Relaxed structures: amorphous Ta82Mg12Hf6 oxide

A learned potential made each cell by melting and quenching, and DFT then relaxed it at 0 K.

A cell of the glass, with its volume free (Hf2Mg4O68Ta24), relaxed in r2SCAN+rVV10:
98
Lattice="11.0738 0 0 0 11.0738 0 0 0 11.0738" pbc="T T T"
O 0.932 10.057 0.067
O 5.651 6.732 0.461
O 10.57 8.082 0.487
Ta 10.15 10.033 0.599
O 9.809 2.672 0.729
Ta 3.753 1.274 0.775
O 2.174 2.279 0.794
Ta 3.848 6.214 0.917
O 8.171 6.802 0.874
O 2.744 7.997 0.877
O 10.681 5.133 1.093
O 5.324 9.359 1.083
Ta 6.915 8.354 1.345
O 8.4 9.502 1.412
Ta 1.315 3.895 1.474
O 4.537 4.607 1.558
O 2.117 5.532 1.691
O 10.585 0.302 1.772
Ta 9.793 6.599 1.862
O 3.177 10.992 1.943
O 4.898 2.08 2.02
Hf 3.602 9.179 2.536
Ta 9.829 1.884 2.622
O 4.225 7.122 2.768
O 0.21 3.231 2.858
O 10.461 7.973 3.046
O 2.655 3.39 3.113
O 6.682 7.666 3.061
Ta 4.545 3.592 3.227
O 9.084 5.68 3.28
O 8.624 0.594 3.389
O 8.613 3.139 3.436
O 6.264 4.767 3.567
O 1.903 9.076 3.629
Ta 5.498 6.456 4.146
O 4.776 9.517 4.147
O 10.824 1.285 4.271
Mg 1.377 2.504 4.38
O 5.05 2.433 4.619
O 3.983 5.229 4.56
Ta 0.407 8.574 4.572
Ta 8.233 4.483 4.707
O 7.447 6.27 5.143
O 9.897 9.758 5.101
Ta 9.222 0.465 5.201
O 0.733 6.852 5.178
O 7.333 0.707 5.484
Mg 2.236 5.524 5.546
O 2.693 1.82 5.657
O 7.02 3.563 5.834
O 0.944 3.931 5.761
O 5.441 7.375 5.81
O 9.553 4.807 6.037
Ta 5.071 9.472 6.008
Ta 6.052 1.881 6.126
O 9.459 2.192 6.144
O 4.916 0.237 6.329
O 7.04 9.254 6.301
O 3.323 8.764 6.366
O 0.868 9.372 6.372
Ta 7.576 7.494 6.591
Mg 10.815 6.211 6.848
O 9.428 7.66 6.945
Ta 10.758 3.234 6.995
Ta 2.809 1.85 7.427
O 1.863 6.164 7.445
Mg 10.237 9.429 7.394
O 9.137 11.066 7.44
O 0.834 1.864 7.543
O 4.763 2.461 7.645
Ta 2.233 9.341 7.792
O 7.127 1.94 7.853
O 2.671 0.047 8.11
O 7.051 6.793 8.188
O 5.096 9.304 8.165
O 2.57 3.597 8.286
O 10.933 4.665 8.363
O 0.532 8.963 8.787
O 9.727 2.486 8.937
Ta 8.433 0.95 8.955
Ta 1.875 5.197 9.049
Ta 5.955 2.865 9.313
O 2.908 8.471 9.368
O 6.038 4.687 9.504
O 6.848 10.972 9.488
Ta 5.52 9.764 9.873
O 0.826 6.544 10.007
O 8.752 5.088 10.084
Hf 7.107 6.261 10.106
O 3.34 5.667 10.218
O 9.445 10.892 10.176
O 7.475 2.28 10.256
Ta 10.063 3.812 10.323
O 6.91 8.406 10.313
O 4.556 2.427 10.409
O 0.936 3.942 10.518
Ta 1.35 8.281 10.545
O 4.213 10.993 10.495

A cell of the glass, with its volume free (Hf2Mg3O72Ta26), relaxed in r2SCAN+rVV10:
103
Lattice="11.4856 0 0 0 11.4856 0 0 0 11.4856" pbc="T T T"
O 10.312 10.219 0.155
O 7.928 0.178 0.289
Ta 0.277 6.232 0.277
O 4.728 3.862 0.388
O 9.886 6.618 0.397
O 11.317 1.468 0.582
O 2.651 1.96 0.714
O 5.795 10.292 0.685
Ta 9.713 0.415 0.841
Ta 0.999 2.823 1.011
Ta 8.031 6.133 1.075
O 7.763 8.209 1.051
O 5.472 1.536 1.166
O 0.596 7.983 1.233
Ta 2.454 8.27 1.209
O 3.466 6.711 1.492
O 6.23 5.984 1.571
O 8.709 4.522 1.814
Ta 4.048 2.656 1.911
O 8.721 1.782 2.138
O 0.597 5.65 2.096
Ta 6.615 9.402 2.064
O 11.153 3.188 2.498
O 2.147 3.578 2.486
O 10.236 11.32 2.616
Ta 4.827 6.061 2.84
O 5.387 8.116 2.829
O 2.839 9.116 2.853
O 7.87 10.472 2.888
O 4.523 4.215 2.964
O 8.518 6.823 2.998
Ta 9.271 3.241 3.166
O 4.137 1.568 3.422
Ta 0.795 4.506 3.6
O 5.477 10.337 3.651
Ta 8.945 0.22 4.008
O 10.387 4.892 4.219
O 3.587 6.94 4.168
O 6.055 5.979 4.294
Ta 4.162 8.995 4.295
O 9.762 1.871 4.536
O 7.99 3.843 4.464
O 7.178 1.143 4.594
Ta 9.314 6.501 4.577
Hf 5.167 0.541 4.841
O 1.049 3.032 4.844
O 1.413 5.729 4.888
O 10.305 7.974 4.937
O 3.519 10.757 5.094
O 0.273 10.158 5.359
O 9.175 10.568 5.441
O 5.333 8.18 5.674
O 2.685 8.552 5.811
Ta 7.154 2.817 5.909
O 8.031 6.694 5.932
O 5.308 2.248 6.032
Ta 2.63 6.677 5.956
Ta 6.035 6.423 6.167
Hf 1.964 10.483 6.414
O 6.414 4.48 6.539
Ta 10.452 9.436 6.457
O 4.152 5.749 6.571
O 5.833 11.098 6.583
Ta 1.13 2.644 6.655
O 1.108 0.826 6.777
O 2.716 3.261 7.213
Mg 4.568 3.799 7.222
O 8.094 2.272 7.364
O 7.918 9.157 7.432
O 1.495 6.503 7.478
O 10.193 7.764 7.53
O 11.242 3.564 7.61
O 0.759 9.202 7.593
O 3.139 11.014 7.927
O 6.491 6.94 7.956
Ta 6.48 10.242 8.044
O 10.223 10.637 8.003
O 8.871 5.431 8.143
Ta 8.367 7.367 8.185
Ta 10.271 4.536 8.914
Ta 0.989 7.697 8.922
O 5.139 4.241 9.028
O 2.646 8.52 9.043
O 5.097 9.496 9.029
O 7.065 0.04 9.28
Mg 8.433 1.669 9.261
Ta 3.33 10.288 9.626
O 11.257 5.984 9.692
Ta 11.042 10.653 9.722
O 8.415 7.939 9.878
O 1.367 11.018 9.872
O 9.481 3.326 9.959
O 11.122 8.686 9.95
O 9.953 0.673 10.173
O 4.443 0.247 10.328
O 6.787 2.324 10.441
Ta 6.02 4.044 10.568
O 1.715 7.006 10.768
O 7.419 5.332 10.9
Ta 6.102 0.533 11.206
O 0.691 4.271 11.379
Mg 9.499 8.497 11.365
O 3.073 9.504 11.47

A cell of the glass, with its volume free (Hf2Mg4O68Ta24), relaxed in r2SCAN+rVV10:
98
Lattice="10.9459 0 0 0 10.9459 0 0 0 10.9459" pbc="T T T"
Ta 2.947 8.354 0.127
O 2.889 10.274 0.214
O 5.972 9.692 0.448
O 4.371 4.535 0.484
O 9.639 5.988 0.462
O 1.345 7.403 0.461
Ta 10.414 7.731 0.458
O 8.235 0.392 1.062
O 10.58 1.242 1.11
O 2.262 2.175 1.091
O 4.673 1.8 1.474
Hf 0.535 3.289 1.519
Ta 6.219 0.512 1.565
O 9.312 3.333 1.631
Ta 2.996 0.502 1.731
O 3.737 8.318 1.799
Ta 3.747 3.571 1.95
O 6.297 7.512 1.872
O 2.112 4.429 2.141
Mg 8.969 5.173 2.096
O 10.369 7.9 2.314
Ta 9.003 1.643 2.496
O 4.618 10.581 2.558
O 7.081 1.832 2.662
O 1.753 10.756 2.794
O 6.919 9.993 2.865
Ta 5.357 8.712 3.009
O 10.642 4.819 3.164
O 0.122 2.217 3.317
O 4.796 4.344 3.391
O 7.619 5.116 3.419
O 9.312 0.022 3.488
O 3.183 2.124 3.515
Mg 0.265 0.228 3.887
O 4.147 7.54 4.081
O 1.275 6.65 4.278
Ta 10.645 7.857 4.276
O 8.96 2.583 4.46
Ta 6.267 4.77 4.53
O 8.815 8.046 4.481
Ta 10.618 3.686 4.604
O 0.387 9.43 4.686
Hf 7.901 9.856 4.723
O 6.173 8.716 4.811
O 6.873 0.629 5.248
Ta 2.841 6.957 5.22
Ta 2.741 1.801 5.292
O 1.345 3.67 5.459
O 3.546 0.237 5.61
O 0.908 1.097 5.599
O 6.178 6.261 5.62
O 6.787 3.405 5.71
O 9.617 4.94 5.774
O 9.238 0.207 6.014
Ta 7.937 1.864 6.055
O 3.317 5.428 6.102
O 10.628 7.531 6.374
O 2.19 8.141 6.493
O 3.546 2.868 6.634
O 7.705 9.035 6.837
Ta 6.154 7.721 6.941
O 4.619 8.623 6.986
Ta 10.776 0.564 7.124
O 9.784 2.335 7.109
Ta 9.959 5.972 7.276
Mg 3.566 10.247 7.304
Ta 2.315 4.215 7.389
O 1.505 10.409 7.538
O 0.855 5.511 7.561
O 10.176 9.69 7.749
O 7.249 1.583 7.814
Ta 0.921 8.588 7.848
O 8.284 6.773 7.929
O 1.198 2.818 8.065
O 5.477 6.222 8.084
O 4.475 0.58 8.472
Ta 8.589 8.775 8.595
O 9.464 4.639 8.681
O 3.165 4.9 8.909
O 6.575 8.408 8.913
Ta 5.809 1.678 8.989
O 10.431 7.594 9.004
O 10.81 0.91 9.079
Ta 10.411 3.007 9.081
O 5.514 3.547 9.074
O 2.209 8.442 9.176
O 8.318 10.44 9.413
Ta 4.954 5.276 9.617
Mg 8.422 5.835 9.853
O 8.987 2.211 10.016
O 4.486 7.339 10.401
O 0.392 3.698 10.528
O 6.616 5.913 10.515
Ta 9.596 0.391 10.616
O 8.371 7.977 10.551
O 6.313 1.209 10.676
Ta 6.378 7.953 10.867
O 10.452 9.601 10.898

A cell of the glass, with its volume free (HfMg4O71Ta26), relaxed in r2SCAN+rVV10:
102
Lattice="11.3086 0 0 0 11.3086 0 0 0 11.3086" pbc="T T T"
Ta 9.459 9.877 0.147
Ta 4.362 4.086 0.238
O 8.233 3.163 0.472
O 2.661 5.052 0.552
O 5.547 2.607 0.715
O 10.718 2.892 0.653
O 9.331 0.431 0.795
O 6.331 11.212 0.801
Ta 7.168 1.667 0.89
Ta 9.529 4.445 1.126
O 3.554 11.199 1.179
Ta 11.16 1.251 1.27
O 0.35 10.443 1.435
Mg 5.308 9.669 1.641
O 8.038 5.678 1.656
O 11.268 5.127 1.756
O 0.725 7.511 1.759
Ta 6.215 6.034 1.937
O 5.868 7.785 1.851
O 9.434 9.128 1.946
O 4.801 4.691 2.015
Ta 1.691 5.822 1.979
O 1.396 1.677 2.425
Ta 11.286 9.045 2.575
O 7.637 1.668 2.733
O 3.096 7.088 2.74
Mg 2.947 0.311 2.931
O 9.37 3.651 2.885
O 10.351 1.138 3.11
O 7.018 10.051 3.316
Mg 8.87 10.875 3.494
O 2.067 4.902 3.59
O 4.344 9.611 3.566
O 4.223 1.405 3.834
O 6.18 5.894 3.931
O 1.443 8.749 3.912
Ta 8.602 2.652 4.238
O 10.483 9.807 4.17
Ta 0.608 1.608 4.302
Ta 3.239 8.127 4.283
O 1.643 11.265 4.305
Ta 6.031 9.725 4.803
O 6.628 2.7 4.998
O 1.896 2.802 5.022
O 8.237 4.435 5.028
O 8.609 0.802 5.08
O 10.34 2.616 5.231
O 4.506 3.867 5.346
Ta 4.914 1.786 5.422
Ta 2.582 4.539 5.412
Ta 6.424 4.695 5.352
O 3.159 6.474 5.497
O 4.974 8.17 5.558
O 5.761 0.04 5.654
Hf 0.635 9.907 5.687
O 0.165 0.646 5.91
O 7.504 9.103 5.879
O 2.603 9.022 5.994
O 0.907 5.113 6.18
O 11.295 7.983 6.205
Ta 9.738 1.166 6.697
O 3.676 1.338 6.825
O 9.951 10.422 6.805
O 6.451 5.28 7.118
O 8.657 2.752 7.237
Ta 0.642 6.64 7.217
Ta 3.867 7.913 7.272
O 2.94 3.905 7.418
Ta 8.281 9.716 7.474
O 1.19 10.453 7.649
O 5.648 2.381 7.719
O 8.17 0.433 7.787
Mg 3.122 10.997 7.892
O 2.189 7.248 8.046
O 4.229 9.463 8.057
O 10.798 1.423 8.337
O 9.081 8.289 8.313
O 4.874 6.764 8.405
Ta 7.354 2.228 8.505
Ta 3.695 2.633 8.485
O 10.702 6.186 8.502
O 6.701 9.85 8.535
O 2.23 1.415 8.796
Ta 0.592 0.133 9.142
Ta 6.144 5.506 9.121
O 7.305 3.942 9.278
O 4.651 4.146 9.489
O 7.5 6.692 9.635
O 4.604 0.533 9.658
Ta 9.404 6.899 9.719
O 2.294 10.471 9.909
O 10.516 10.461 9.934
O 7.251 1.196 10.137
Ta 6.049 10.524 10.203
O 3.286 2.592 10.678
O 9.65 5.343 10.742
O 7.814 9.645 10.793
Ta 3.029 0.583 10.871
O 10.133 8.078 10.919
O 4.987 9.311 10.949
O 1.033 0.993 11.024
O 5.696 5.528 11.182

A cell of the glass, with its volume free (Hf2Mg3O67Ta24), relaxed in r2SCAN+rVV10:
96
Lattice="10.9205 0 0 0 10.9205 0 0 0 10.9205" pbc="T T T"
O 7.586 7.314 0.319
Ta 1.543 1.293 0.616
Ta 3.642 6.717 0.559
O 9.142 9.72 0.714
O 10.704 4.46 0.882
O 2.916 4.984 1.078
O 2.713 0.012 1.237
Ta 4.12 3.278 1.3
O 6.499 9.804 1.324
O 5.139 1.631 1.423
O 5.325 6.096 1.508
O 7.442 4.863 1.639
Ta 7.922 8.474 1.672
O 3.639 8.182 1.765
O 0.085 0.942 1.874
O 2.15 2.773 1.906
O 0.982 9.16 1.941
O 8.031 1.135 2.198
Mg 9.247 5.178 2.225
Ta 6.242 0.429 2.319
O 9.506 7.47 2.325
Ta 1.239 4.556 2.36
O 1.176 6.467 2.364
Ta 2.697 9.592 2.639
O 4.962 3.882 2.838
Ta 9.619 0.395 3.065
O 6.821 7.616 3.054
O 4.516 10.464 3.098
Ta 6.459 5.771 3.151
Ta 0.248 7.872 3.276
O 10.64 4.39 3.476
O 8.186 9.838 3.468
O 2.453 4.543 3.817
O 8.17 5.428 3.993
O 2.322 0.113 4.064
O 1.941 8.553 4.224
O 10.637 9.845 4.192
O 6.274 0.607 4.284
O 5.052 5.78 4.445
O 9.616 1.408 4.518
O 3.767 2.19 4.706
Ta 4.061 4.157 4.75
O 10.631 6.934 4.795
Ta 4.269 0.417 4.918
Ta 7.236 9.78 5.18
O 5.882 3.37 5.276
Hf 9.876 5.124 5.312
O 5.39 9.371 5.375
Ta 1.18 10.137 5.531
O 7.794 8.165 5.927
O 8.691 3.607 5.999
O 3.1 10.178 6.128
O 0.599 4.37 6.227
O 3.351 4.634 6.414
O 0.675 0.816 6.535
Mg 9.162 1.73 6.505
O 6.843 5.682 6.477
O 7.889 10.886 6.506
O 5.111 0.64 6.68
Ta 6.902 3.815 6.688
O 0.87 9.053 6.996
O 4.508 7.352 7.095
O 9.458 6.07 7.167
Ta 4.457 9.129 7.21
Ta 7.943 7.004 7.481
Ta 1.761 4.837 7.6
O 1.718 6.703 7.61
O 7.455 2.152 7.661
O 2.257 2.662 8.139
O 5.456 3.879 8.052
Ta 6.477 0.59 8.185
O 10.205 2.749 8.213
Mg 4.921 5.869 8.218
O 5.994 9.562 8.163
Ta 0.621 1.39 8.426
O 10.116 0.118 8.587
O 3.101 9.279 8.597
O 8.501 8.433 8.67
Ta 1.558 8.227 8.758
O 6.916 6.184 8.855
O 3.277 4.846 8.978
Ta 3.984 3.048 9.078
O 0.471 4.973 9.102
O 5.129 1.461 9.161
O 7.7 0.052 9.552
O 0.035 8.797 9.67
Ta 9.237 9.779 9.704
O 1.588 0.423 9.777
Ta 10.169 3.9 9.973
O 8.409 4.426 10.101
O 4.88 6.657 10.096
O 2.246 7.31 10.318
O 0.127 2.219 10.42
O 3.063 2.396 10.666
O 5.124 3.889 10.715
Hf 6.649 5.552 10.784

A cell of the glass, with its volume free (Hf2Mg4O68Ta24), relaxed in r2SCAN+rVV10:
98
Lattice="11.2069 0 0 0 11.2069 0 0 0 11.2069" pbc="T T T"
Ta 6.285 4.822 0.169
O 9.945 6.903 0.486
O 3.17 9.754 0.515
O 10.425 4.221 0.578
O 7.608 6.163 0.721
O 0.392 8.605 0.709
O 0.353 0.263 0.831
O 4.853 1.191 0.787
O 5.98 9.807 0.878
Ta 1.229 4.226 1.18
Ta 10.414 9.925 1.226
Mg 9.569 2.605 1.451
Ta 4.074 10.913 1.626
Mg 9.281 5.482 1.727
O 5.361 4.584 1.788
O 2.893 3.979 2.026
O 8.671 9.405 1.957
O 8.128 3.76 2.111
O 0.418 2.74 2.32
O 2.62 0.664 2.427
O 9.73 0.893 2.493
Ta 0.744 0.907 2.575
O 0.65 5.509 2.576
Ta 6.848 9.685 2.593
O 0.151 10.176 2.951
O 4.886 10.147 3.121
O 7.258 0.18 3.206
Ta 4.343 4.121 3.363
O 9.504 5.267 3.752
O 6.968 5.835 3.803
Ta 7.714 4.134 3.941
O 6.757 8.381 3.939
O 5.965 3.277 3.98
O 10.878 7.813 4.006
Ta 8.738 0.877 4.224
O 4.383 5.76 4.218
Ta 11.186 6.027 4.252
O 9.23 2.698 4.45
O 0.763 0.934 4.589
O 3.16 3.109 4.552
Ta 5.785 6.966 4.898
Hf 0.067 9.547 4.912
O 9.657 10.776 5.105
O 1.571 5.855 5.286
O 1.965 9.481 5.264
O 3.301 0.514 5.41
O 4.444 8.219 5.404
Ta 2.078 1.94 5.556
O 7.474 1.207 5.656
O 0.679 3.402 5.942
O 7.967 4.302 5.898
Ta 3.71 9.902 5.96
O 5.529 10.593 6.105
Mg 9.856 3.602 6.188
O 10.419 5.68 6.287
O 6.476 6.408 6.49
O 10.568 8.614 6.594
Ta 1.427 4.968 7.026
Ta 6.796 0.294 7.156
O 2.114 1.73 7.449
O 3.163 4.706 7.356
Ta 7.518 4.989 7.637
Ta 10.355 7.137 7.642
O 3.272 9.744 7.754
O 8.636 0.534 7.963
O 5.976 4.177 7.991
O 0.972 6.578 8.045
O 9.126 3.769 8.079
O 8.479 6.759 8.108
O 5.852 1.489 8.193
O 6.827 9.845 8.233
O 0.828 3.807 8.572
Mg 4.282 4.393 8.869
O 10.927 1.53 9.242
Ta 1.653 1.87 9.294
O 10.258 8.094 9.385
O 3.709 2.532 9.606
O 10.358 5.74 9.565
O 2.112 0.124 9.735
Hf 10.333 3.691 9.722
Ta 3.145 9.618 9.712
Ta 9.062 0.696 9.764
O 7.698 5.122 9.761
O 1.829 8.3 9.811
O 4.757 8.524 9.79
O 4.714 10.962 9.852
Ta 6.291 9.634 10.011
Ta 5.309 1.609 10.107
O 7.165 0.343 10.288
Ta 8.636 6.766 10.273
O 4.935 5.454 10.376
O 7.626 8.346 10.357
Ta 0.427 7.206 10.546
O 9.051 2.31 10.732
O 6.373 3.024 10.741
O 9.633 10.407 10.719
O 1.36 2.932 10.928
O 1.455 5.75 11.182
